Relaxed structures from a DFT study of an adlayer of HfCp on Si-terminated HfSi(210) (axes b < c < a)

They can include metastable forms and reference structures, such as a clean host or a free molecule. Learned potentials proposed many of the starting structures, and made any amorphous part.

A slab (C20H20Hf28Si24), relaxed in rev-vdW-DF2 with the first 20 atoms held:
92
Lattice="11.48 0 0 -4.7718 9.3161 0 0 0 25" pbc="T T F"
Si 0.788 1.233 6
Si 4.815 4.577 6
Si -1.598 5.891 6
Si 2.429 9.235 6
Hf 9.566 1.217 6.156
Hf 3.223 2.393 6.156
Hf 7.18 5.875 6.156
Hf 0.837 7.051 6.156
Hf 6.514 2.595 6.669
Hf 0.172 3.771 6.669
Hf 4.129 7.253 6.669
Hf -2.214 8.428 6.669
Si 4.923 0.411 6.825
Si 8.95 3.754 6.825
Si 2.537 5.069 6.825
Si 6.564 8.412 6.825
Si 2.329 3.303 8.543
Si 7.395 4.618 8.543
Si -0.057 7.961 8.543
Si 5.009 9.276 8.543
Hf 4.69 4.635 8.721
Hf 2.303 9.255 8.714
Hf 0.728 1.106 8.757
Hf -1.658 5.769 8.792
Hf 4.022 1.339 9.185
Hf 6.798 7.137 9.237
Si 6.473 2.514 9.32
Hf 9.204 2.478 9.266
Hf 1.642 5.971 9.28
Si 0.079 3.758 9.353
Si 4.078 7.159 9.381
Si -2.313 8.421 9.367
Si 4.948 3.408 11.057
Si 2.53 7.949 11.13
Hf 2.229 3.404 11.164
Hf 7.382 4.496 11.237
Hf -0.167 8.06 11.225
Hf 4.952 9.168 11.228
Si -0.107 2.001 11.316
Si -2.465 6.656 11.483
Hf 6.723 1.192 11.585
Hf 1.677 0.052 11.731
Hf -0.781 4.627 11.697
Hf 4.347 5.892 11.728
Si 3.954 1.404 11.87
Si 6.674 7.195 12.008
Si 9.025 2.465 12.06
Si 1.605 5.91 12.251
Hf 5.493 2.993 13.589
H 0.781 0.214 13.738
H -0.127 3.394 13.739
Hf 2.212 8.302 13.798
Hf -0.506 6.627 13.925
Hf 4.167 0.225 14.11
H 4.374 5.9 14.206
C 1.735 0.211 14.329
C -0.346 4.215 14.439
H 7.065 5.611 14.387
H 8.912 4.177 14.509
C 4.915 5.078 14.699
H 9.256 1.002 14.807
H -2.93 7.331 14.769
H 1.847 2.362 14.932
C -1.642 4.562 14.924
C 6.331 4.962 14.857
H 5.15 7.728 14.962
C -2.532 8.327 14.982
C 2.125 1.331 15.131
H 1.694 4.832 15.15
C 8.653 0.216 15.257
C 0.618 4.889 15.261
C 4.218 8.157 15.319
C 4.306 4.063 15.492
H 3.243 3.881 15.61
C 6.581 3.863 15.718
C 7.393 0.385 15.889
H 6.885 1.326 16.049
H 7.558 3.503 16.032
C -1.481 5.465 16
C 3.15 7.468 15.97
C 5.333 3.31 16.111
C 2.878 0.85 16.227
C -0.085 5.66 16.217
H 3.124 6.409 16.209
C -1.839 8.751 16.165
C 2.17 8.43 16.333
H -2.288 5.922 16.57
H 5.193 2.484 16.801
H -1.364 8.104 16.897
H 1.261 8.247 16.898
H 3.318 1.461 17.012
H 0.363 6.265 17.001

A slab (C20H20Hf28Si24), relaxed in rev-vdW-DF2 with the first 20 atoms held:
92
Lattice="11.48 0 0 -4.7718 9.3161 0 0 0 25" pbc="T T F"
Si 0.788 1.233 6
Si 4.815 4.577 6
Si -1.598 5.891 6
Si 2.429 9.235 6
Hf 9.566 1.217 6.156
Hf 3.223 2.393 6.156
Hf 7.18 5.875 6.156
Hf 0.837 7.051 6.156
Hf 6.514 2.595 6.669
Hf 0.172 3.771 6.669
Hf 4.129 7.253 6.669
Hf -2.214 8.428 6.669
Si 4.923 0.411 6.825
Si 8.95 3.754 6.825
Si 2.537 5.069 6.825
Si 6.564 8.412 6.825
Si 2.329 3.303 8.543
Si 7.395 4.618 8.543
Si -0.057 7.961 8.543
Si 5.009 9.276 8.543
Hf 4.689 4.633 8.723
Hf 2.302 9.256 8.712
Hf 0.727 1.106 8.757
Hf -1.658 5.769 8.793
Hf 4.022 1.339 9.186
Hf 6.797 7.136 9.237
Si 6.472 2.515 9.321
Hf 9.204 2.478 9.268
Hf 1.641 5.971 9.277
Si 0.078 3.757 9.354
Si 4.077 7.158 9.375
Si -2.313 8.42 9.366
Si 4.949 3.407 11.068
Si 2.529 7.95 11.123
Hf 2.229 3.401 11.163
Hf 7.382 4.495 11.24
Hf -0.168 8.056 11.226
Hf 4.952 9.165 11.227
Si -0.109 1.999 11.318
Si -2.465 6.653 11.488
Hf 6.723 1.189 11.581
Hf 1.674 0.05 11.729
Hf -0.781 4.624 11.7
Hf 4.343 5.895 11.713
Si 3.953 1.401 11.87
Si 6.672 7.187 12.008
Si 9.021 2.466 12.064
Si 1.609 5.909 12.241
Hf 5.501 2.967 13.602
H 0.774 0.113 13.729
H -0.134 3.385 13.735
Hf 2.227 8.307 13.792
Hf -0.48 6.617 13.934
Hf 4.162 0.21 14.103
C 1.73 0.145 14.318
H 4.203 5.741 14.294
C -0.327 4.209 14.439
H 6.914 5.653 14.462
H 8.93 4.201 14.561
H 9.442 0.862 14.704
C 4.806 4.97 14.79
H -2.887 7.27 14.767
H 1.785 2.297 14.913
C 6.229 4.945 14.922
H 5.145 7.552 14.919
C -1.608 4.569 14.957
C -2.507 8.275 14.974
C 2.087 1.275 15.119
H 1.738 4.796 15.102
C 8.79 0.134 15.182
C 0.666 4.869 15.239
C 4.252 8.055 15.277
C 4.276 3.896 15.562
H 3.229 3.653 15.699
C 6.564 3.841 15.746
C 7.56 0.414 15.83
H 7.126 1.394 15.962
H 7.568 3.544 16.039
C -1.409 5.465 16.03
C 3.15 7.466 15.965
C 5.362 3.193 16.139
C 2.854 0.817 16.215
C -0.006 5.649 16.212
H 3.05 6.419 16.235
C -1.828 8.72 16.158
C 2.249 8.508 16.315
H -2.196 5.931 16.62
H 5.292 2.337 16.804
H -1.336 8.089 16.893
H 1.338 8.405 16.898
H 3.281 1.443 16.996
H 0.467 6.255 16.981

A slab (C20H20Hf28Si24), relaxed in rev-vdW-DF2 with the first 20 atoms held:
92
Lattice="11.48 0 0 -4.7718 9.3161 0 0 0 25" pbc="T T F"
Si 0.788 1.233 6
Si 4.815 4.577 6
Si -1.598 5.891 6
Si 2.429 9.235 6
Hf 9.566 1.217 6.156
Hf 3.223 2.393 6.156
Hf 7.18 5.875 6.156
Hf 0.837 7.051 6.156
Hf 6.514 2.595 6.669
Hf 0.172 3.771 6.669
Hf 4.129 7.253 6.669
Hf -2.214 8.428 6.669
Si 4.923 0.411 6.825
Si 8.95 3.754 6.825
Si 2.537 5.069 6.825
Si 6.564 8.412 6.825
Si 2.329 3.303 8.543
Si 7.395 4.618 8.543
Si -0.057 7.961 8.543
Si 5.009 9.276 8.543
Hf 0.727 1.109 8.744
Hf 4.688 4.617 8.75
Hf -1.636 5.761 8.713
Hf 2.294 9.281 8.733
Hf 4.03 1.349 9.209
Hf 9.18 2.473 9.215
Hf 1.643 5.99 9.233
Si 0.071 3.757 9.35
Hf 6.791 7.149 9.264
Si 6.472 2.505 9.392
Si 4.082 7.166 9.376
Si -2.316 8.447 9.353
Si -2.547 6.697 11.068
Si 2.521 7.993 11.077
Hf 2.235 3.409 11.167
Si 4.968 3.408 11.156
Hf 7.391 4.528 11.219
Hf 4.968 9.172 11.226
Si -0.133 2.066 11.29
Hf -0.206 8.008 11.303
Hf -0.842 4.742 11.642
Hf 1.597 0.064 11.724
Hf 4.307 5.902 11.733
Hf 6.686 1.208 11.81
Si 3.925 1.327 11.88
Si 9.05 2.502 11.946
Si 1.589 5.876 12.054
Si 6.731 7.172 12.159
H 0.666 0.822 13.586
Hf 4.115 3.275 13.71
H -0.404 3.959 13.714
Hf -2.224 6.73 13.698
Hf 1.922 8.029 13.668
H 4.707 6.524 13.804
H 7.112 1.875 14.023
Hf 3.872 0.11 14.169
C 1.594 0.636 14.201
H 9.389 0.362 14.347
C -1 4.712 14.283
C 4.614 5.532 14.33
C 7.175 0.821 14.395
H 8.475 3.725 14.409
H 6.734 4.862 14.403
H 2.02 2.798 14.613
C 8.408 0.15 14.772
C 9.147 4.491 14.785
C 5.738 4.791 14.823
C 2.286 1.743 14.871
H 2.484 5.579 15.049
H -3.764 7.944 15.018
C 3.486 5.166 15.141
C -0.403 5.702 15.133
H 0.625 6.053 15.068
C -3.018 8.766 15.053
C 6.101 0.251 15.258
H 5.309 0.958 15.633
C -2.568 5.399 15.842
C 3.348 8.512 15.766
C 5.298 3.946 15.87
C 3.915 4.207 16.087
C -1.363 6.129 16.062
C 1.97 8.547 16.083
C 2.709 1.244 16.16
H 4.068 7.809 16.185
C -2.372 9.208 16.269
H 5.918 3.24 16.423
H 7.988 5.498 16.41
H 3.279 3.759 16.844
H -1.197 6.878 16.83
H 1.477 7.937 16.84
H 3.26 1.801 16.912
H -2.132 8.59 17.129

A slab (C20H20Hf28Si24), relaxed in rev-vdW-DF2 with the first 20 atoms held:
92
Lattice="11.48 0 0 -4.7718 9.3161 0 0 0 25" pbc="T T F"
Si 0.788 1.233 6
Si 4.815 4.577 6
Si -1.598 5.891 6
Si 2.429 9.235 6
Hf 9.566 1.217 6.156
Hf 3.223 2.393 6.156
Hf 7.18 5.875 6.156
Hf 0.837 7.051 6.156
Hf 6.514 2.595 6.669
Hf 0.172 3.771 6.669
Hf 4.129 7.253 6.669
Hf -2.214 8.428 6.669
Si 4.923 0.411 6.825
Si 8.95 3.754 6.825
Si 2.537 5.069 6.825
Si 6.564 8.412 6.825
Si 2.329 3.303 8.543
Si 7.395 4.618 8.543
Si -0.057 7.961 8.543
Si 5.009 9.276 8.543
Hf 2.305 9.291 8.715
Hf 0.728 1.11 8.754
Hf 4.687 4.607 8.755
Hf -1.658 5.772 8.752
Hf 4.028 1.346 9.192
Hf 9.182 2.483 9.243
Hf 1.642 5.993 9.175
Hf 6.802 7.143 9.252
Si 6.472 2.508 9.393
Si 0.069 3.768 9.37
Si 4.093 7.152 9.364
Si -2.315 8.429 9.366
Si 2.572 8.021 11.036
Hf 2.238 3.369 11.218
Si 4.978 3.38 11.197
Hf 7.391 4.546 11.203
Hf -0.13 8.019 11.186
Hf 4.981 9.188 11.229
Si -0.14 2.067 11.321
Si -2.513 6.736 11.339
Hf 1.624 0.097 11.726
Hf -0.773 4.744 11.73
Hf 6.717 1.198 11.767
Si 3.975 1.265 11.846
Hf 4.319 5.899 11.759
Si 1.578 5.96 11.848
Si 9.046 2.544 11.993
Si 6.677 7.205 12.028
Hf 2.208 7.894 13.621
H 0.971 0.782 13.747
Hf 4.212 3.06 13.83
H -1.683 4.865 13.815
H 4.984 6.239 14.002
Hf -0.599 9.207 14.044
H 7.404 1.72 14.121
Hf 1.65 4.717 14.088
C 1.875 0.404 14.292
H 7.068 4.515 14.34
H 9.652 0.215 14.432
H -0.576 2.448 14.404
C -0.769 4.685 14.43
C 4.953 5.252 14.503
C 7.46 0.71 14.557
H -3.308 7.533 14.64
C 6.086 4.439 14.806
C 3.895 9.313 14.845
H 2.451 2.466 14.947
C -0.318 3.393 14.877
C 2.725 1.354 15.044
C -2.805 8.444 14.962
C 6.383 0.085 15.32
C 3.844 4.821 15.348
H -0.457 6.719 15.32
C -0.251 5.653 15.357
H 3.044 5.569 15.604
H 5.522 0.706 15.659
C 5.721 3.541 15.843
C 3.595 8.284 15.765
C 0.477 3.576 16.032
H 4.314 7.561 16.15
C 2.216 8.326 16.082
C -2.011 8.604 16.122
C 3.191 0.631 16.204
C 4.378 3.79 16.209
H 6.385 2.804 16.292
C 0.52 4.969 16.327
H 0.96 2.785 16.602
H 1.702 7.684 16.793
H -1.758 7.813 16.826
H 3.835 1.032 16.985
H 3.814 3.266 16.977
H 1.051 5.423 17.162

A slab (C25H25Hf29Si24, net moment 0.4 μB), relaxed in rev-vdW-DF2 with the first 20 atoms held:
103
Lattice="11.48 0 0 -4.7718 9.3161 0 0 0 25" pbc="T T F"
Si 0.788 1.233 6
Si 4.815 4.577 6
Si -1.598 5.891 6
Si 2.429 9.235 6
Hf 9.566 1.217 6.156
Hf 3.223 2.393 6.156
Hf 7.18 5.875 6.156
Hf 0.837 7.051 6.156
Hf 6.514 2.595 6.669
Hf 0.172 3.771 6.669
Hf 4.129 7.253 6.669
Hf -2.214 8.428 6.669
Si 4.923 0.411 6.825
Si 8.95 3.754 6.825
Si 2.537 5.069 6.825
Si 6.564 8.412 6.825
Si 2.329 3.303 8.543
Si 7.395 4.618 8.543
Si -0.057 7.961 8.543
Si 5.009 9.276 8.543
Hf 0.727 1.116 8.738
Hf 4.682 4.62 8.741
Hf -1.634 5.756 8.71
Hf 2.292 9.296 8.724
Hf 4.027 1.351 9.204
Hf 1.643 5.993 9.231
Hf 9.181 2.48 9.283
Hf 6.782 7.145 9.26
Si -2.322 8.45 9.347
Si 6.466 2.513 9.383
Si 0.069 3.765 9.364
Si 4.074 7.174 9.357
Si -2.558 6.691 11.049
Si 2.511 8.01 11.051
Hf 2.232 3.418 11.176
Si 4.961 3.408 11.153
Hf 7.377 4.534 11.211
Hf 4.965 9.17 11.215
Si -0.118 2.068 11.269
Hf -0.216 8.017 11.287
Hf 1.595 0.052 11.73
Hf -0.827 4.755 11.716
Hf 4.297 5.899 11.698
Hf 6.667 1.223 11.802
Si 3.915 1.332 11.872
Si 9.064 2.496 12.092
Si 1.59 5.891 12.053
Si 6.686 7.187 12.147
H 0.729 0.948 13.612
Hf 1.92 8.084 13.62
Hf 4.069 3.296 13.712
Hf -2.36 6.694 13.688
H 4.44 6.565 13.762
H 4.345 9.109 13.818
H -0.488 3.975 13.85
H 8.112 4.388 13.866
Hf 3.891 0.052 14.138
H 7.104 1.974 14.128
C 1.658 0.689 14.195
C -1.189 4.804 14.2
C 7.15 0.855 14.311
C 4.389 5.571 14.297
H 6.535 5.068 14.475
H 2.117 2.818 14.552
C 8.448 0.123 14.652
C 8.862 4.475 14.7
C 2.457 1.766 14.818
C 5.537 4.926 14.858
H 2.229 5.476 14.922
Hf 9.409 2.212 14.98
C 3.253 5.144 15.073
H -3.809 8.057 15.079
C -3.028 8.834 15.077
C -0.653 5.76 15.182
H 0.387 6.069 15.245
C 6.112 0.274 15.254
H 5.374 0.981 15.689
C 3.324 8.424 15.655
C 8.6 5.49 15.751
C 5.117 4.078 15.912
H 4.015 7.669 16.03
C 2.88 1.253 16.11
C 3.714 4.254 16.073
C -1.668 6.117 16.084
C 2.013 8.582 16.072
H 7.683 5.564 16.332
C -2.305 9.247 16.257
H 0.691 1.848 16.408
H 5.765 3.436 16.511
C -0.347 1.952 16.697
H 3.505 1.775 16.83
H 3.081 3.776 16.814
H 1.524 7.986 16.844
H 5.652 9.152 16.789
C 10.216 0.893 16.927
H -0.573 4.159 16.925
H -1.53 6.807 16.913
C -1.013 3.171 16.992
H -2.091 8.632 17.127
C 8.986 1.463 17.36
C 9.138 2.867 17.393
H 8.074 0.916 17.581
H 8.374 3.589 17.667

A slab (C25H25Hf29Si24, net moment 0.4 μB), relaxed in rev-vdW-DF2 with the first 20 atoms held:
103
Lattice="11.48 0 0 -4.7718 9.3161 0 0 0 25" pbc="T T F"
Si 0.788 1.233 6
Si 4.815 4.577 6
Si -1.598 5.891 6
Si 2.429 9.235 6
Hf 9.566 1.217 6.156
Hf 3.223 2.393 6.156
Hf 7.18 5.875 6.156
Hf 0.837 7.051 6.156
Hf 6.514 2.595 6.669
Hf 0.172 3.771 6.669
Hf 4.129 7.253 6.669
Hf -2.214 8.428 6.669
Si 4.923 0.411 6.825
Si 8.95 3.754 6.825
Si 2.537 5.069 6.825
Si 6.564 8.412 6.825
Si 2.329 3.303 8.543
Si 7.395 4.618 8.543
Si -0.057 7.961 8.543
Si 5.009 9.276 8.543
Hf 0.728 1.114 8.739
Hf 4.683 4.619 8.741
Hf -1.633 5.755 8.709
Hf 2.293 9.295 8.724
Hf 4.028 1.351 9.203
Hf 1.644 5.993 9.23
Hf 9.184 2.479 9.282
Hf 6.785 7.145 9.262
Si -2.319 8.45 9.348
Si 6.469 2.511 9.383
Si 0.072 3.763 9.362
Si 4.077 7.172 9.358
Si -2.553 6.69 11.05
Si 2.517 8.009 11.051
Hf 2.236 3.416 11.175
Si 4.965 3.406 11.153
Hf 7.382 4.532 11.211
Hf 4.971 9.168 11.216
Si -0.112 2.065 11.271
Hf -0.21 8.015 11.287
Hf 1.601 0.05 11.734
Hf -0.82 4.753 11.712
Hf 4.305 5.897 11.7
Hf 6.673 1.222 11.803
Si 3.921 1.331 11.872
Si 1.597 5.891 12.05
Si 9.069 2.494 12.089
Si 6.695 7.185 12.152
H 0.739 0.929 13.626
Hf 1.929 8.08 13.62
Hf 4.078 3.293 13.712
Hf -2.34 6.691 13.689
H -0.474 3.966 13.839
H 4.484 6.556 13.762
H 4.355 9.095 13.811
H 8.131 4.389 13.866
Hf 3.91 0.053 14.138
H 7.122 1.969 14.13
C 1.674 0.677 14.203
C -1.169 4.796 14.193
C 7.166 0.849 14.311
C 4.413 5.563 14.297
H 6.554 5.036 14.499
C 8.465 0.114 14.648
H 2.128 2.81 14.552
C 8.883 4.471 14.699
C 2.469 1.76 14.822
C 5.549 4.907 14.871
H 2.247 5.486 14.9
Hf 9.427 2.203 14.974
C 3.266 5.147 15.063
H -3.778 8.044 15.097
C -2.999 8.823 15.086
C -0.626 5.749 15.175
H 0.415 6.056 15.233
C 6.13 0.269 15.257
H 5.393 0.978 15.693
C 3.341 8.417 15.652
C 8.629 5.487 15.751
C 5.111 4.069 15.926
H 4.029 7.657 16.021
C 2.901 1.252 16.112
C 3.709 4.257 16.071
C -1.635 6.108 16.081
C 2.032 8.577 16.073
H 7.715 5.563 16.337
C -2.272 9.242 16.262
H 0.7 1.781 16.412
H 5.748 3.425 16.533
C -0.335 1.913 16.696
H 3.525 1.781 16.827
H 3.063 3.784 16.805
H 1.544 7.979 16.845
H 5.616 9.132 16.808
C 10.202 0.879 16.934
H -0.512 4.129 16.903
H -1.491 6.798 16.908
C -0.972 3.151 16.98
H -2.048 8.631 17.131
C 8.985 1.481 17.357
C 9.171 2.881 17.381
H 8.059 0.958 17.58
H 8.424 3.623 17.647

A slab (C25H25Hf29Si24), relaxed in rev-vdW-DF2 with the first 20 atoms held:
103
Lattice="11.48 0 0 -4.7718 9.3161 0 0 0 25" pbc="T T F"
Si 0.788 1.233 6
Si 4.815 4.577 6
Si -1.598 5.891 6
Si 2.429 9.235 6
Hf 9.566 1.217 6.156
Hf 3.223 2.393 6.156
Hf 7.18 5.875 6.156
Hf 0.837 7.051 6.156
Hf 6.514 2.595 6.669
Hf 0.172 3.771 6.669
Hf 4.129 7.253 6.669
Hf -2.214 8.428 6.669
Si 4.923 0.411 6.825
Si 8.95 3.754 6.825
Si 2.537 5.069 6.825
Si 6.564 8.412 6.825
Si 2.329 3.303 8.543
Si 7.395 4.618 8.543
Si -0.057 7.961 8.543
Si 5.009 9.276 8.543
Hf 0.719 1.121 8.74
Hf 4.686 4.64 8.719
Hf -1.629 5.758 8.715
Hf 2.296 9.244 8.778
Hf 4.019 1.347 9.174
Hf 6.779 7.156 9.247
Hf 9.184 2.486 9.296
Hf 1.655 6.002 9.28
Si -2.315 8.443 9.32
Si 6.477 2.49 9.351
Si 0.075 3.777 9.375
Si 4.069 7.188 9.396
Si 4.946 3.376 11.032
Si -2.58 6.702 11.04
Hf 2.252 3.347 11.152
Hf 7.355 4.513 11.232
Hf 4.985 9.175 11.195
Si -0.135 2.088 11.274
Hf -0.201 7.987 11.264
Si 2.548 7.973 11.394
Hf 1.587 0.072 11.656
Hf 6.715 1.275 11.74
Hf -0.799 4.817 11.732
Hf 4.383 5.847 11.703
Si 3.978 1.312 11.842
Si 9.086 2.496 12.124
Si 1.674 5.788 12.061
Si 6.699 7.213 12.095
H 0.39 0.655 13.385
Hf 5.055 3.181 13.637
Hf -2.226 6.912 13.643
H 7.982 4.878 13.771
H -0.729 3.996 13.887
H 3.872 6.161 13.949
H 7.523 0.133 14.009
C 1.243 0.688 14.125
C -1.311 4.913 14.142
Hf 0.818 7.31 14.093
Hf 3.611 0.383 14.189
H 1.651 2.884 14.208
H 6.501 5.919 14.356
C 4.382 5.341 14.483
C 8.736 4.755 14.635
C 1.73 1.911 14.692
Hf 8.047 2.635 14.691
C 5.763 5.247 14.777
C 2.263 8.935 14.846
C -0.634 5.85 15.105
H -3.833 8.002 15.082
C -3.29 8.958 15.097
H 5.343 1.018 15.28
H -0.329 2.215 15.318
C 3.694 4.41 15.328
H 9.613 0.034 15.388
H 2.613 4.297 15.363
H 3.795 7.407 15.43
C 0.949 9.238 15.379
H 0.389 5.541 15.463
C 2.801 7.822 15.541
C 5.961 4.153 15.684
C -2.879 5.728 15.732
C 9.405 0.962 15.913
C 10.238 2.11 15.888
C 2.243 1.627 15.983
C 4.651 3.682 16.06
C -1.653 6.269 16.058
C 2.093 0.246 16.238
H 6.841 4.002 16.32
H 7.683 5.95 16.273
C 1.872 7.453 16.547
C 0.779 8.337 16.494
H 2.626 2.35 16.693
C 9.678 3.078 16.744
C 8.311 1.237 16.787
H 4.475 2.916 16.807
H -1.401 4.066 16.937
H -1.486 6.95 16.887
H 7.519 0.558 17.083
H -0.085 8.319 17.15
H -2.39 9.055 17.156
C 8.485 2.548 17.289
H 2.002 6.632 17.253
H 7.832 3.043 18.007

A slab (C30H30Hf30Si24), relaxed in rev-vdW-DF2 with the first 20 atoms held:
114
Lattice="11.48 0 0 -4.7718 9.3161 0 0 0 25" pbc="T T F"
Si 0.788 1.233 6
Si 4.815 4.577 6
Si -1.598 5.891 6
Si 2.429 9.235 6
Hf 9.566 1.217 6.156
Hf 3.223 2.393 6.156
Hf 7.18 5.875 6.156
Hf 0.837 7.051 6.156
Hf 6.514 2.595 6.669
Hf 0.172 3.771 6.669
Hf 4.129 7.253 6.669
Hf -2.214 8.428 6.669
Si 4.923 0.411 6.825
Si 8.95 3.754 6.825
Si 2.537 5.069 6.825
Si 6.564 8.412 6.825
Si 2.329 3.303 8.543
Si 7.395 4.618 8.543
Si -0.057 7.961 8.543
Si 5.009 9.276 8.543
Hf 0.744 1.119 8.735
Hf 4.686 4.604 8.735
Hf -1.642 5.776 8.734
Hf 2.3 9.262 8.735
Hf 4.044 1.355 9.191
Hf 9.197 2.498 9.206
Hf 1.658 6.013 9.19
Hf 6.811 7.155 9.205
Si 6.495 2.486 9.384
Si 0.071 3.814 9.386
Si 4.11 7.144 9.384
Si -2.314 8.473 9.385
Si -0.188 2.073 11.079
Si 4.942 3.31 11.101
Si -2.574 6.731 11.076
Si 2.557 7.969 11.101
Hf 2.225 3.303 11.301
Hf 7.331 4.551 11.255
Hf -0.161 7.961 11.3
Hf 4.946 9.21 11.256
Hf 1.48 0.113 11.761
Hf 6.698 1.178 11.775
Hf -0.907 4.771 11.763
Hf 4.313 5.836 11.775
Si 3.989 1.203 11.905
Si 9.039 2.544 11.935
Si 1.604 5.861 11.902
Si 6.654 7.201 11.935
H 1.237 3.62 13.245
H -1.147 8.277 13.242
H 2.405 0.779 13.735
Hf -0.376 2.163 13.749
Hf 4.372 3.203 13.697
H 0.025 5.434 13.724
Hf -2.756 6.825 13.745
Hf 1.987 7.858 13.696
C 2.097 3.035 13.795
C -0.289 7.689 13.791
H 8.117 2.014 14.01
H 5.732 6.699 14.02
C 1.806 1.605 14.229
C -0.577 6.256 14.222
C 8.869 2.009 14.83
C 6.494 6.686 14.83
C 2.528 3.86 15.026
H 6.993 4.514 15.004
C 0.144 8.512 15.023
H 4.612 9.156 15.011
H 4.327 0.167 15.096
H 9.239 4.194 15.055
H 1.946 4.836 15.093
H 6.88 8.868 15.059
Hf 6.367 1.139 15.18
Hf 3.983 5.798 15.184
C 9.609 0.872 15.275
C 9.509 3.183 15.326
C 7.226 5.544 15.271
C 7.143 7.854 15.327
C 2.064 1.637 15.68
C -0.31 6.285 15.671
C 10.623 1.352 16.145
C 2.371 2.881 16.134
C 8.247 6.014 16.138
C -0.001 7.528 16.127
C -0.905 2.768 16.159
C -3.271 7.43 16.155
H 2.011 0.758 16.322
H -0.357 5.403 16.309
H 4.853 3.444 16.632
H 2.499 8.116 16.648
H -0.153 0.749 16.708
H -0.203 3.402 16.695
H -2.531 5.405 16.697
H -2.563 8.058 16.69
C 5.484 2.624 16.947
H 7.519 3.547 16.883
H 5.167 8.188 16.892
C 3.123 7.289 16.961
C 6.896 2.686 17.088
C 4.536 7.334 17.095
H 2.556 3.104 17.182
H 0.192 7.748 17.175
H 4.046 0.964 17.389
C 5.068 1.33 17.364
H 1.668 5.643 17.403
C 2.693 5.998 17.375
C 7.353 1.429 17.558
C 4.981 6.07 17.559
C 6.22 0.606 17.745
C 3.839 5.26 17.749
H 8.385 1.157 17.764
H 6.01 5.786 17.761
H 3.85 4.26 18.166
H 1.468 8.923 18.165

A slab (C30H30Hf30Si24), relaxed in rev-vdW-DF2 with the first 20 atoms held:
114
Lattice="11.48 0 0 -4.7718 9.3161 0 0 0 25" pbc="T T F"
Si 0.788 1.233 6
Si 4.815 4.577 6
Si -1.598 5.891 6
Si 2.429 9.235 6
Hf 9.566 1.217 6.156
Hf 3.223 2.393 6.156
Hf 7.18 5.875 6.156
Hf 0.837 7.051 6.156
Hf 6.514 2.595 6.669
Hf 0.172 3.771 6.669
Hf 4.129 7.253 6.669
Hf -2.214 8.428 6.669
Si 4.923 0.411 6.825
Si 8.95 3.754 6.825
Si 2.537 5.069 6.825
Si 6.564 8.412 6.825
Si 2.329 3.303 8.543
Si 7.395 4.618 8.543
Si -0.057 7.961 8.543
Si 5.009 9.276 8.543
Hf 0.743 1.119 8.734
Hf 4.685 4.605 8.735
Hf -1.643 5.777 8.734
Hf 2.299 9.263 8.735
Hf 4.043 1.355 9.191
Hf 9.195 2.498 9.205
Hf 1.657 6.013 9.191
Hf 6.81 7.156 9.205
Si 6.494 2.486 9.383
Si 0.07 3.815 9.386
Si 4.108 7.144 9.383
Si -2.316 8.473 9.386
Si -0.19 2.074 11.076
Si 4.941 3.311 11.101
Si -2.576 6.732 11.076
Si 2.555 7.968 11.101
Hf 2.223 3.304 11.298
Hf 7.33 4.553 11.255
Hf -0.163 7.962 11.299
Hf 4.944 9.21 11.255
Hf 1.476 0.114 11.764
Hf 6.696 1.177 11.774
Hf -0.91 4.772 11.765
Hf 4.311 5.835 11.774
Si 3.988 1.203 11.905
Si 9.037 2.545 11.934
Si 1.602 5.861 11.904
Si 6.65 7.203 11.933
H 1.232 3.617 13.24
H -1.157 8.275 13.242
H 2.407 0.777 13.722
Hf -0.381 2.161 13.746
Hf 4.366 3.206 13.695
H 0.019 5.434 13.724
Hf -2.769 6.816 13.746
Hf 1.979 7.862 13.696
C 2.09 3.032 13.789
C -0.298 7.689 13.789
H 8.109 2.02 14.013
H 5.724 6.675 14.009
C 1.799 1.598 14.217
C -0.589 6.256 14.218
C 8.865 2.013 14.83
C 6.476 6.67 14.83
C 2.52 3.854 15.022
H 6.985 4.499 15.008
C 0.134 8.512 15.022
H 4.6 9.158 15.009
H 4.319 0.168 15.096
H 9.241 4.196 15.055
H 1.932 4.825 15.095
H 6.855 8.854 15.054
Hf 6.357 1.141 15.178
Hf 3.971 5.8 15.181
C 9.602 0.874 15.272
C 9.509 3.184 15.325
C 7.213 5.531 15.272
C 7.121 7.841 15.325
C 2.061 1.627 15.668
C -0.325 6.285 15.669
C 10.62 1.35 16.139
C 2.369 2.87 16.125
C 8.231 6.006 16.14
C -0.016 7.527 16.125
C -0.904 2.766 16.155
C -3.292 7.422 16.155
H 2.011 0.745 16.306
H -0.372 5.402 16.306
H 4.867 3.46 16.638
H 2.481 8.116 16.643
H -0.156 0.745 16.7
H -0.199 3.397 16.69
H -2.545 5.401 16.7
H -2.587 8.053 16.691
H 7.535 3.531 16.888
H 5.148 8.189 16.895
C 5.49 2.632 16.951
C 3.103 7.289 16.957
C 6.902 2.677 17.09
C 4.516 7.334 17.096
H 2.558 3.088 17.174
H 0.175 7.747 17.173
H 4.033 0.987 17.391
C 5.058 1.342 17.365
H 1.648 5.641 17.393
C 2.673 5.997 17.367
C 7.345 1.413 17.555
C 4.96 6.07 17.559
C 6.203 0.604 17.743
C 3.818 5.26 17.744
H 8.374 1.128 17.76
H 5.989 5.785 17.763
H 3.828 4.258 18.16
H 1.44 8.92 18.16
